Relaxed structures from a DFT study of an ordered monolayer of the thiol C8H18S (R-SH → RS* + ½ H2, R = octyl) on bare Ru(0001)

They can include metastable forms, forms that only their symmetry keeps from distorting, and reference structures, such as a clean host or a free molecule. Many lattices were held, and may come from another functional. Learned potentials proposed many of the starting structures, and made any amorphous part.

A slab (8 C, 17 H, 12 Ru and 1 S atoms), relaxed in rev-vdW-DF2 with the first 6 atoms held:
38
Lattice="-4.0455 -2.3357 0 0 -4.6713 0 0 0 36" pbc="T T F"
Ru -2.697 -3.114 1
Ru 0 -3.114 1
Ru -1.349 -0.779 1
Ru -1.349 -3.893 3.126
Ru -2.697 -1.557 3.126
Ru 0 -1.557 3.126
Ru -2.695 -3.118 5.248
Ru -4.041 -5.453 5.269
Ru -1.35 -0.783 5.268
Ru -4.039 -3.891 7.338
Ru -1.35 -3.893 7.34
Ru -2.695 -6.222 7.353
S -2.695 -3.206 9.089
H -2.705 -5.003 10.638
C -2.77 -3.914 10.798
H -0.863 -1.5 10.917
H -1.865 -3.568 11.324
C -4.041 -3.521 11.525
H -0.049 -0.083 11.6
H -4.045 -5.245 12.833
C -0.054 -1.807 12.921
H -2.203 -1.74 13.174
H -3.202 -3.845 13.493
C -1.295 -1.434 13.725
H -1.351 -5.004 13.818
H -1.245 -3.167 15.013
C -1.291 -2.065 15.115
H -3.422 -1.995 15.492
H -0.359 -1.777 15.636
C -2.481 -1.695 15.991
H -2.531 -5.266 16.095
H -2.386 -3.437 17.255
C -2.404 -2.338 17.375
H -1.439 -2.071 17.84
H -0.477 -4.55 17.872
C -3.546 -6.621 18.308
H -3.554 -5.534 18.498
H -3.462 -2.458 19.281

A slab (8 C, 17 H, 12 Ru and 1 S atoms), relaxed in rev-vdW-DF2 with the first 6 atoms held:
38
Lattice="-4.0455 -2.3357 0 0 -4.6713 0 0 0 36" pbc="T T F"
Ru -2.697 -3.114 1
Ru 0 -3.114 1
Ru -1.349 -0.779 1
Ru -1.349 -3.893 3.126
Ru -2.697 -1.557 3.126
Ru 0 -1.557 3.126
Ru -2.695 -3.114 5.244
Ru -4.045 -5.448 5.266
Ru -1.345 -0.779 5.267
Ru -1.343 -3.895 7.346
Ru -2.696 -1.577 7.324
Ru -0.004 -1.563 7.352
S -2.659 -3.078 9.093
H -2.417 -5.896 10.603
C -2.461 -2.311 10.785
H -1.48 -2.654 11.153
H -0.509 -4.713 11.283
C -3.59 -2.69 11.726
H -3.637 -3.79 11.825
H -3.359 -5.624 12.997
C -3.402 -2.053 13.105
H -2.417 -2.351 13.511
H -1.429 -4.423 13.741
C -0.441 -4.748 14.12
H -0.501 -1.177 14.221
H -0.131 -3.022 15.385
C -0.179 -4.123 15.489
H -3.221 -2.096 15.84
H -2.217 -4.155 16.227
C -1.211 -4.48 16.557
H -1.269 -0.909 16.66
H -0.853 -2.756 17.802
C -0.888 -3.855 17.915
H -3.914 -6.492 18.216
H -2.905 -3.929 18.75
C -1.877 -4.224 19.019
H -1.884 -5.311 19.203
H -1.621 -3.726 19.967

A slab (8 C, 17 H, 12 Ru and 1 S atoms), relaxed in rev-vdW-DF2 with the first 6 atoms held:
38
Lattice="-4.0455 -2.3357 0 0 -4.6713 0 0 0 36" pbc="T T F"
Ru -2.697 -3.114 1
Ru 0 -3.114 1
Ru -1.349 -0.779 1
Ru -1.349 -3.893 3.126
Ru -2.697 -1.557 3.126
Ru 0 -1.557 3.126
Ru -2.696 -3.117 5.272
Ru -0.001 -3.122 5.256
Ru -1.344 -0.787 5.256
Ru -4.024 -3.916 7.345
Ru -1.369 -3.917 7.348
Ru -2.696 -1.583 7.343
S -2.7 -4.523 9.175
C -2.692 -3.49 10.74
H -3.596 -2.862 10.684
H -1.806 -2.838 10.66
H -3.535 -5.047 11.978
H -1.766 -5.016 11.955
C -2.662 -4.366 11.981
C -2.658 -3.537 13.27
H -3.554 -2.884 13.292
H -1.786 -2.854 13.266
H -3.497 -5.08 14.538
H -1.73 -5.051 14.509
C -2.625 -4.397 14.535
C -2.616 -3.576 15.825
H -3.505 -2.914 15.844
H -1.738 -2.9 15.824
H -3.48 -5.101 17.095
H -1.714 -5.102 17.07
C -2.597 -4.432 17.091
C -2.579 -3.61 18.38
H -3.459 -2.938 18.394
H -1.695 -2.944 18.375
C -2.569 -4.471 19.643
H -3.46 -5.119 19.689
H -1.683 -5.128 19.668
H -2.555 -3.855 20.555

A slab (16 C, 34 H, 28 Ru and 2 S atoms), relaxed in rev-vdW-DF2 with the first 14 atoms held:
80
Lattice="-9.4395 2.3357 0 0 -4.6713 0 0 0 36" pbc="T T F"
Ru -5.394 -3.114 1
Ru -2.697 -3.114 1
Ru 0 -3.114 1
Ru -6.742 -0.779 1
Ru -4.045 -0.779 1
Ru -1.349 -0.779 1
Ru -8.091 1.557 1
Ru -1.349 -3.893 3.126
Ru -8.091 -1.557 3.126
Ru -5.394 -1.557 3.126
Ru -2.697 -1.557 3.126
Ru 0 -1.557 3.126
Ru -6.742 0.779 3.126
Ru -4.045 0.779 3.126
Ru -6.743 -0.789 5.25
Ru -5.389 -3.121 5.285
Ru -2.697 -3.12 5.259
Ru -0.006 -3.111 5.255
Ru -4.044 -0.788 5.261
Ru -1.351 -0.777 5.271
Ru -8.096 1.558 5.287
Ru -0.02 -1.565 7.326
Ru -6.748 0.774 7.348
Ru -4.043 0.813 7.32
Ru -1.354 -3.904 7.367
Ru -8.107 -1.572 7.358
Ru -5.384 -1.581 7.357
Ru -2.699 -1.541 7.374
S -6.723 -1.003 9.15
S -2.294 -0.237 9.304
H -0.183 -1.422 9.687
C -0.875 -0.844 10.341
H -4.781 -2.954 10.443
H -7.29 1.695 10.379
C -6.738 -2.072 10.68
H -0.337 0.064 10.665
H -1.813 -2.609 11.157
C -5.363 -2.425 11.221
H -7.333 -1.519 11.425
C -1.314 -1.692 11.523
H -4.797 -1.509 11.472
H -8.788 -0.206 11.747
H -2.063 -1.142 12.123
H -6.084 0.442 12.169
C -0.099 -2.038 12.386
H -3.583 0.439 12.482
C -5.542 1.362 12.461
H -9.054 1.235 12.725
H -6.204 -2.791 13.183
C -4.251 0.979 13.181
H -0.89 -3.848 13.279
H -3.706 -2.776 13.479
C -0.398 -2.911 13.602
H -7.859 -1.431 13.743
H -5.045 -0.809 14.11
H -1.129 -2.398 14.256
C -8.576 -0.902 14.401
C -4.535 0.125 14.418
H -2.576 -0.778 14.632
H -8.072 0.041 14.69
H -5.261 0.66 15.061
C -3.304 -0.219 15.253
H -9.363 1.998 15.368
H -2.789 -3.957 15.552
C -8.825 -1.747 15.649
H -6.878 -2.672 15.698
H -4.144 -1.971 16.203
H -0.063 -3.54 16.336
C -7.537 -2.112 16.387
C -3.639 -1.033 16.503
H -6.988 -1.187 16.642
H -1.668 -1.928 16.78
H -4.377 -0.474 17.109
C -2.413 -1.355 17.357
H -8.329 0.81 17.424
H -1.919 -0.432 17.703
C -7.78 1.738 17.652
H -6.834 1.457 18.143
H -2.678 -1.949 18.245
H -8.38 -2.366 18.383

A slab (16 C, 34 H, 28 Ru and 2 S atoms), relaxed in rev-vdW-DF2 with the first 14 atoms held:
80
Lattice="-5.394 -4.6713 0 1.3485 -7.007 0 0 0 36" pbc="T T F"
Ru -4.045 -10.121 1
Ru -2.697 -7.786 1
Ru 0 -7.786 1
Ru -4.045 -5.45 1
Ru -1.348 -5.45 1
Ru -2.697 -3.114 1
Ru 0 -3.114 1
Ru -4.045 -8.564 3.126
Ru -1.348 -8.564 3.126
Ru -2.697 -6.228 3.126
Ru 0 -6.228 3.126
Ru -4.045 -3.893 3.126
Ru -1.348 -3.893 3.126
Ru 0 -1.557 3.126
Ru -4.051 -10.118 5.273
Ru -2.693 -7.783 5.263
Ru 0.014 -7.784 5.273
Ru -4.055 -5.459 5.259
Ru -1.346 -5.448 5.25
Ru -2.689 -3.121 5.274
Ru -0.002 -3.101 5.269
Ru -2.727 -6.214 7.333
Ru 0.005 -1.56 7.339
Ru -1.326 -8.588 7.361
Ru -4.034 -8.524 7.366
Ru 0.011 -6.27 7.365
Ru -4.078 -3.9 7.363
Ru -1.322 -3.864 7.361
S -1.398 -5.457 9.048
S -2.684 -9.338 9.113
H -3.694 -6.809 10.394
H -4.005 -5.087 10.431
C -1.944 -5.616 10.808
C -3.433 -5.884 10.939
C -2.619 -9.358 10.982
H -1.337 -6.433 11.232
H 1.036 -5.934 11.178
H 0.699 -4.205 11.205
H -3.217 -3.114 11.246
H -2.227 -8.373 11.279
H -1.646 -4.678 11.305
C -3.991 -9.642 11.578
H -0.208 -2.52 12.144
H -0.516 -0.788 12.186
C -3.82 -5.986 12.414
C 0.09 -1.585 12.656
H -3.221 -6.782 12.897
H -3.53 -5.053 12.936
C -4.004 -9.666 13.117
H -0.4 -6.193 13.283
H -0.693 -4.459 13.313
H -3.312 -10.445 13.483
H -3.609 -8.71 13.506
C -0.01 -5.242 13.689
H -0.978 -8.15 14.02
H -2.027 -2.879 13.995
C -0.229 -1.676 14.146
C -1.698 -1.935 14.472
H 0.39 -2.472 14.6
H 0.093 -0.739 14.641
C -0.115 -5.285 15.216
H -1.909 -6.494 15.257
H -2.214 -4.763 15.277
H 0.553 -6.068 15.62
H 0.249 -4.334 15.648
C -1.548 -5.543 15.691
H -2.418 -10.225 15.896
H -2.725 -8.481 15.92
C -1.96 -2.001 15.977
C -2.073 -9.27 16.326
H -0.281 -8.061 16.44
H -1.322 -2.786 16.42
C -1.711 -5.589 17.211
H -3.53 -6.8 17.254
H -3.827 -5.049 17.299
H -2.236 -9.313 17.415
H -1.052 -6.372 17.627
H -1.354 -4.637 17.647
C -3.153 -5.845 17.654
H -3.236 -5.887 18.751

A slab (16 C, 34 H, 28 Ru and 2 S atoms), relaxed in rev-vdW-DF2 with the first 14 atoms held:
80
Lattice="-9.4395 2.3357 0 0 -4.6713 0 0 0 36" pbc="T T F"
Ru -5.394 -3.114 1
Ru -2.697 -3.114 1
Ru 0 -3.114 1
Ru -6.742 -0.779 1
Ru -4.045 -0.779 1
Ru -1.349 -0.779 1
Ru -8.091 1.557 1
Ru -1.349 -3.893 3.126
Ru -8.091 -1.557 3.126
Ru -5.394 -1.557 3.126
Ru -2.697 -1.557 3.126
Ru 0 -1.557 3.126
Ru -6.742 0.779 3.126
Ru -4.045 0.779 3.126
Ru -5.388 -3.12 5.261
Ru -2.702 -3.112 5.259
Ru -0.002 -3.118 5.26
Ru -6.755 -0.786 5.275
Ru -4.048 -0.782 5.273
Ru -1.355 -0.782 5.264
Ru -8.093 1.572 5.272
Ru -8.091 -1.574 7.338
Ru -2.705 -1.564 7.322
Ru -6.752 0.793 7.314
Ru -1.359 -3.892 7.363
Ru -0.008 -1.578 7.361
Ru -5.424 -1.537 7.381
Ru -4.055 0.769 7.368
S -0.431 -2.887 9.277
S -4.81 -0.334 9.31
H -6.888 1.053 9.529
H -2.394 -1.542 9.844
C -6.11 0.637 10.217
C -1.633 -2.077 10.445
H -5.567 -3.161 10.62
H -2.893 -3.786 10.814
H -7.4 -0.974 10.838
H -1.043 -1.314 10.981
C -6.779 -0.186 11.303
C -2.284 -3.069 11.395
H -8.36 1.264 11.582
H -1.507 -3.661 11.915
H -3.908 -1.733 11.886
H -6.009 -0.702 11.911
C -7.637 0.703 12.206
C -3.154 -2.34 12.424
H -6.993 1.468 12.682
H -9.063 -0.808 12.806
H -4.517 0.703 12.867
H -2.53 -1.618 12.984
C -8.385 -0.077 13.285
C -3.857 -3.268 13.415
H -0.443 -0.89 13.645
H -3.106 -3.902 13.926
H -5.422 -1.871 13.942
H -7.662 -0.678 13.872
C -9.177 0.824 14.233
C -4.666 -2.497 14.457
H -8.485 1.538 14.72
H -1.219 -2.979 14.818
H -3.999 -1.785 14.98
H -6.055 0.593 14.973
C -0.508 -2.282 15.304
C -5.366 1.29 15.488
H -1.977 -0.747 15.704
H -9.245 -0.586 15.873
H -6.882 -1.938 16.023
H -4.617 0.649 15.995
C -1.267 -1.377 16.275
C -6.138 -2.578 16.535
H -0.555 -0.674 16.747
H -2.742 -2.856 16.911
H -5.443 -1.882 17.042
H -7.551 0.526 17.093
C -2.016 -2.154 17.356
C -6.839 1.218 17.573
H -1.319 -2.748 17.97
H -2.569 -1.482 18.031
H -6.11 0.606 18.131
H -7.398 1.823 18.304

A slab (8 C, 17 H, 16 Ru and 1 S atoms), relaxed in rev-vdW-DF2 with the first 8 atoms held:
42
Lattice="2.697 4.6713 0 -2.697 4.6713 0 0 0 36" pbc="T T F"
Ru 0 1.557 1
Ru -1.348 3.893 1
Ru 1.348 3.893 1
Ru 0 6.228 1
Ru 0 3.114 3.126
Ru -1.349 5.45 3.126
Ru 1.348 5.45 3.126
Ru 0 7.786 3.126
Ru -0.004 1.558 5.273
Ru -1.35 3.889 5.27
Ru 1.343 3.89 5.257
Ru 0 6.229 5.288
Ru -1.354 5.447 7.306
Ru -0.013 3.107 7.354
Ru 1.347 5.481 7.364
Ru 0.024 7.773 7.367
S 1.329 3.877 9.073
H -1.906 6.027 10.363
C 0.777 3.467 10.801
H -0.311 3.64 10.783
C 1.116 2.033 11.179
H -0.483 6.59 11.266
H 1.251 4.202 11.472
H -2.038 4.174 12.213
H -0.677 1.682 12.332
C 0.42 1.642 12.488
C -1.889 4.929 13.01
H -0.805 4.912 13.242
H 0.639 2.396 13.269
H 1.627 4.526 14.004
H 0.277 7.057 14.03
C 0.011 9.196 14.251
C 0.397 7.829 14.816
H 0.138 0.624 15.035
H -1.223 3.158 15.076
H 1.203 2.76 15.784
H -0.144 5.274 15.848
C -0.419 7.431 16.047
C -0.025 6.065 16.608
H -0.299 8.204 16.828
H 1.031 6.057 16.926
H -0.639 5.789 17.48

A slab (8 C, 17 H, 16 Ru and 1 S atoms), relaxed in rev-vdW-DF2 with the first 8 atoms held:
42
Lattice="-5.394 0 0 0 -4.6713 0 0 0 36" pbc="T T F"
Ru -2.697 -3.114 1
Ru 0 -3.114 1
Ru -4.045 -0.779 1
Ru -1.349 -0.779 1
Ru -4.045 -3.893 3.126
Ru -1.349 -3.893 3.126
Ru -2.697 -1.557 3.126
Ru 0 -1.557 3.126
Ru -4.045 -0.787 5.243
Ru -2.694 -3.117 5.28
Ru -0.003 -3.118 5.278
Ru -1.348 -0.786 5.254
Ru -4.046 -3.889 7.349
Ru -1.349 -3.872 7.319
Ru -2.665 -1.581 7.363
Ru -0.03 -1.583 7.361
S -4.049 -0.888 9.089
H -0.608 -2.6 10.408
H -3.477 -2.616 10.623
C -4.083 -1.707 10.766
C -0.1 -2.043 11.22
H -0.684 -1.115 11.372
H -3.56 -1.026 11.459
H -1.978 -3.86 12.169
H -4.857 -3.788 12.327
C -0.078 -2.883 12.501
C -1.467 -3.304 12.98
H -2.083 -2.404 13.168
H -4.96 -2.324 13.308
H -3.335 -0.467 13.975
H -0.811 -0.398 14.044
C -1.418 -4.165 14.243
C -2.793 -4.58 14.765
H -3.4 -3.677 14.964
H -0.879 -3.613 15.038
H -4.655 -1.748 15.779
H -2.107 -1.658 15.835
C -2.723 -0.762 16.033
C -4.099 -1.184 16.548
H -4.71 -0.304 16.811
H -2.191 -0.196 16.82
H -4.022 -1.82 17.443

A slab (8 C, 17 H, 16 Ru and 1 S atoms), relaxed in rev-vdW-DF2 with the first 8 atoms held:
42
Lattice="-5.394 0 0 0 -4.6713 0 0 0 36" pbc="T T F"
Ru -2.697 -3.114 1
Ru 0 -3.114 1
Ru -4.045 -0.779 1
Ru -1.349 -0.779 1
Ru -4.045 -3.893 3.126
Ru -1.349 -3.893 3.126
Ru -2.697 -1.557 3.126
Ru 0 -1.557 3.126
Ru -2.691 -3.127 5.253
Ru -0.002 -3.121 5.263
Ru -4.038 -0.779 5.254
Ru -1.351 -0.78 5.268
Ru -1.337 -3.884 7.311
Ru -0.012 -1.574 7.32
Ru -4.037 -3.929 7.368
Ru -2.714 -1.554 7.378
H -0.129 -1.684 9.346
S -3.359 -0.396 9.343
C -4.908 -1.091 10.089
H -0.137 -0.223 10.361
H -1.171 -3.045 11.004
H -4.044 -2.87 10.962
C -4.677 -2.017 11.273
C -0.634 -2.505 11.811
H -1.267 -1.628 12.044
H -4.119 -1.478 12.062
H -2.41 -4.423 12.726
H -5.293 -4.276 12.829
C -0.535 -3.396 13.047
C -1.908 -3.859 13.538
H -2.545 -2.972 13.722
H -0.019 -2.847 13.86
H -3.729 -1.076 14.478
H -1.225 -0.934 14.629
C -1.859 -0.043 14.805
C -3.243 -0.489 15.281
H -3.881 -4.269 15.429
H -1.359 -4.144 15.613
H -2.569 -2.206 16.448
C -3.202 -1.311 16.568
H -4.207 -1.648 16.868
H -2.785 -0.72 17.4
